Relaxed structures: CsNaHgTe2

One point defect at a time was put into CsNaHgTe2: Hg vacancy; Na-on-Hg antisite; Te-on-Hg antisite. The perfect cell has 45 atoms. Its lattice was held, and the atoms relaxed.

CsNaHgTe2 (I-4m2), relaxed in r2SCAN:
{"group": "I-4m2", "cell": {"a": 4.813, "c": 15.806}, "sites": [["Cs", "2a", 0, 0, 0], ["Hg", "2c", 0, 0.5, 0.25], ["Na", "2d", 0, 0.5, 0.75], ["Te", "4e", 0, 0, 0.3611]]}

CsNaHgTe2 (I-4m2), relaxed in PBEsol:
{"group": "I-4m2", "cell": {"a": 4.758, "c": 15.304}, "sites": [["Cs", "2a", 0, 0, 0], ["Hg", "2c", 0, 0.5, 0.25], ["Na", "2d", 0, 0.5, 0.75], ["Te", "4e", 0, 0, 0.3648]]}

A neutral Hg vacancy in CsNaHgTe2 (I-4m2), 45-atom cell, relaxed in r2SCAN:
{"group": "I-4m2", "cell": {"a": 14.438, "c": 15.806}, "sites": [["Cs", "2b", 0, 0, 0.5], ["Cs", "8g", 0.1676, 0.1676, 0], ["Cs", "8i", 0, 0.3334, 0.4962], ["Hg", "8h", 0.1703, 0.3297, 0.25], ["Hg", "8i", 0, 0.1693, 0.7625], ["Na", "2c", 0, 0.5, 0.25], ["Na", "8h", 0.1509, 0.3491, 0.75], ["Na", "8i", 0, 0.1638, 0.2506], ["Te", "4e", 0, 0, 0.1352], ["Te", "8i", 0, 0.3209, 0.8768], ["Te", "8i", 0, 0.3321, 0.1414], ["Te", "16j", 0.1627, 0.171, 0.6435]]}

A neutral Hg vacancy in CsNaHgTe2 (I-4m2), 45-atom cell, relaxed in PBEsol:
{"group": "I-4m2", "cell": {"a": 14.275, "c": 15.304}, "sites": [["Cs", "2b", 0, 0, 0.5], ["Cs", "8g", 0.1677, 0.1677, 0], ["Cs", "8i", 0, 0.3322, 0.495], ["Hg", "8h", 0.1698, 0.3302, 0.25], ["Hg", "8i", 0, 0.1694, 0.7629], ["Na", "2c", 0, 0.5, 0.25], ["Na", "8h", 0.1488, 0.3512, 0.75], ["Na", "8i", 0, 0.1635, 0.2505], ["Te", "4e", 0, 0, 0.1306], ["Te", "8i", 0, 0.3209, 0.883], ["Te", "8i", 0, 0.3321, 0.1372], ["Te", "16j", 0.1624, 0.1718, 0.6408]]}

A neutral Na-on-Hg antisite in CsNaHgTe2 (I-4m2), 45-atom cell, relaxed in r2SCAN:
{"group": "I-4m2", "cell": {"a": 14.438, "c": 15.806}, "sites": [["Cs", "2b", 0, 0, 0.5], ["Cs", "8g", 0.1657, 0.1657, 0], ["Cs", "8i", 0, 0.3337, 0.4998], ["Hg", "8h", 0.1675, 0.3325, 0.25], ["Hg", "8i", 0, 0.1671, 0.7541], ["Na", "2c", 0, 0.5, 0.25], ["Na", "2d", 0, 0.5, 0.75], ["Na", "8h", 0.1655, 0.3345, 0.75], ["Na", "8i", 0, 0.1662, 0.2504], ["Te", "4e", 0, 0, 0.1392], ["Te", "8i", 0, 0.3238, 0.8657], ["Te", "8i", 0, 0.3331, 0.1397], ["Te", "16j", 0.1666, 0.1666, 0.6391]]}

A neutral Na-on-Hg antisite in CsNaHgTe2 (I-4m2), 45-atom cell, relaxed in PBEsol:
{"group": "I-4m2", "cell": {"a": 14.275, "c": 15.304}, "sites": [["Cs", "2b", 0, 0, 0.5], ["Cs", "8g", 0.1654, 0.1654, 0], ["Cs", "8i", 0, 0.334, 0.5004], ["Hg", "8h", 0.1672, 0.3328, 0.25], ["Hg", "8i", 0, 0.1667, 0.7525], ["Na", "2c", 0, 0.5, 0.25], ["Na", "2d", 0, 0.5, 0.75], ["Na", "8h", 0.1653, 0.3347, 0.75], ["Na", "8i", 0, 0.1664, 0.2507], ["Te", "4e", 0, 0, 0.1361], ["Te", "8i", 0, 0.3227, 0.8699], ["Te", "8i", 0, 0.3331, 0.1356], ["Te", "16j", 0.1667, 0.1669, 0.365]]}

A neutral Te-on-Hg antisite in CsNaHgTe2 (I-4m2), 45-atom cell, relaxed in r2SCAN:
45
Lattice="-7.2192 -7.2192 -7.9031 -7.2192 7.2192 7.9031 -7.2192 7.2192 -7.9031" pbc="T T T"
Hg -14.434 2.41 -12.074
Na -11.881 0.23 -11.977
Te -14.379 0.07 -10.165
Te -14.379 4.75 -10.165
Te -19.244 4.831 -10.101
Te -9.657 -0.36 -9.997
Te -9.657 5.181 -9.997
Cs -16.837 2.41 -7.953
Cs -7.271 -2.427 -7.906
Cs -12.021 2.41 -7.852
Cs -12.122 7.234 -7.874
Cs -7.147 2.41 -7.801
Te -14.447 0.018 -5.764
Te -14.447 4.802 -5.764
Te -9.594 -0.001 -5.704
Te -9.594 4.821 -5.704
Na -4.662 -2.629 -4.074
Hg -16.898 4.673 -4.101
Na -9.61 -2.429 -3.969
Hg -11.982 0.035 -3.992
Na -14.44 2.41 -3.971
Na -9.574 2.41 -3.956
Na -4.89 2.41 -3.978
Hg -11.982 4.785 -3.992
Na -9.61 7.249 -3.969
Hg -7.185 -0.067 -3.888
Hg -7.185 4.888 -3.888
Na -14.435 7.059 -3.867
Hg -11.98 9.629 -3.882
Te -16.352 9.629 -3.197
Te -12.033 2.41 -2.25
Te -2.443 2.41 -2.248
Te -12.025 7.208 -2.198
Te -7.226 2.41 -2.143
Cs -9.685 0.002 -0.034
Cs -0.051 0.028 -0.003
Cs -9.685 4.818 -0.034
Cs -4.903 4.806 0.029
Te -12.364 2.41 1.841
Te -2.58 2.41 2.139
Te -12.071 7.191 2.18
Te -12.071 12.068 2.18
Te -7.38 2.41 2.394
Hg -9.679 7.367 3.802
Na -7.216 4.98 4.036

A neutral Te-on-Hg antisite in CsNaHgTe2 (I-4m2), 45-atom cell, relaxed in PBEsol:
45
Lattice="-7.1377 -7.1377 -7.6521 -7.1377 7.1377 7.6521 -7.1377 7.1377 -7.6521" pbc="T T T"
Hg -14.268 2.383 -11.665
Na -11.744 0.231 -11.602
Te -14.208 0.064 -9.783
Te -14.208 4.702 -9.783
Te -19.03 4.765 -9.74
Te -9.549 -0.335 -9.613
Te -9.549 5.1 -9.613
Cs -7.183 -2.392 -7.657
Cs -16.652 2.383 -7.707
Cs -11.89 2.383 -7.586
Cs -7.071 2.383 -7.552
Cs -11.985 7.157 -7.61
Te -14.291 0.026 -5.629
Te -9.486 -0.001 -5.578
Te -14.291 4.74 -5.629
Te -9.486 4.767 -5.578
Hg -16.709 4.633 -3.953
Na -4.606 -2.603 -3.949
Hg -11.856 0.032 -3.856
Na -4.835 2.383 -3.852
Hg -11.856 4.733 -3.856
Na -9.495 -2.404 -3.84
Hg -7.109 -0.059 -3.773
Na -14.282 2.383 -3.825
Na -9.473 2.383 -3.826
Hg -7.109 4.824 -3.773
Na -14.274 6.991 -3.76
Na -9.495 7.169 -3.84
Hg -11.866 9.521 -3.81
Te -16.175 9.52 -3.114
Te -11.898 2.383 -2.108
Te -2.426 2.383 -2.106
Te -11.893 7.138 -2.088
Te -7.146 2.383 -2.016
Cs -9.567 -0.006 -0.042
Cs -0.046 0.02 -0.005
Cs -4.848 4.747 0.042
Cs -9.567 4.772 -0.042
Te -12.221 2.383 1.719
Te -2.514 2.383 2.011
Te -11.934 7.108 2.06
Te -11.934 11.933 2.06
Te -7.268 2.383 2.213
Hg -9.571 7.27 3.699
Na -7.137 4.912 3.892
